Relaxed point defects in Ba3HgTe2Po2Na2 (R-3m)

Each is one defect in a periodic cell, named by the atoms that it adds and removes. Nearby atoms may have rearranged, and its site needn't be the most stable one. Unless it was free, the lattice is the bulk crystal's, which may come from another functional.

One Te vacancy (Ba18Hg6Na12Po12Te11), relaxed in r2SCAN+rVV10:
59
Lattice="5.1237 8.8746 0 17.933 4.4373 0 7.6856 7.3955 -16.523" pbc="T T T"
Te 10.247 8.871 -14.585
Te 15.359 8.881 -14.584
Te 12.814 13.316 -14.587
Te 17.93 13.314 -14.585
Te 23.068 13.305 -14.577
Te 25.618 17.749 -14.567
Ba 12.806 10.356 -12.615
Ba 17.931 10.354 -12.616
Ba 23.057 10.352 -12.615
Ba 15.372 14.791 -12.616
Ba 20.498 14.791 -12.619
Ba 25.621 14.792 -12.615
Po 7.687 7.395 -10.591
Po 12.809 7.396 -10.594
Po 10.248 11.832 -10.587
Po 15.371 11.834 -10.593
Po 20.496 11.834 -10.591
Po 23.058 16.269 -10.59
Na 10.248 8.874 -9.39
Na 15.371 8.875 -9.392
Na 20.495 8.875 -9.39
Na 12.81 13.312 -9.39
Na 17.934 13.312 -9.392
Na 23.057 13.312 -9.391
Hg 5.123 5.916 -8.26
Hg 10.248 5.916 -8.261
Hg 7.687 10.354 -8.26
Hg 12.809 10.354 -8.26
Hg 17.933 10.354 -8.259
Hg 20.495 14.79 -8.259
Na 7.686 7.395 -7.126
Na 12.809 7.396 -7.129
Na 17.933 7.396 -7.127
Na 10.25 11.831 -7.126
Na 15.37 11.832 -7.129
Na 20.493 11.833 -7.126
Po 7.686 4.439 -5.918
Po 10.245 8.872 -5.915
Po 15.37 8.874 -5.927
Po 20.503 8.87 -5.917
Po 17.925 13.317 -5.923
Po 23.058 13.311 -5.92
Ba 5.121 5.916 -3.906
Ba 10.252 5.912 -3.904
Ba 15.369 5.917 -3.908
Ba 7.682 10.358 -3.905
Ba 12.813 10.352 -3.906
Ba 17.932 10.354 -3.909
Te 5.121 2.96 -1.958
Te 12.808 7.394 -1.954
Te 17.933 7.396 -1.958
Te 15.373 11.834 -1.955
Te 20.497 11.831 -1.959
Ba 7.687 4.43 -0.011
Ba 12.814 4.434 0
Ba 17.927 4.443 -0.011
Ba 10.252 8.878 -0.01
Ba 15.373 8.874 0.001
Ba 20.488 8.878 -0.001
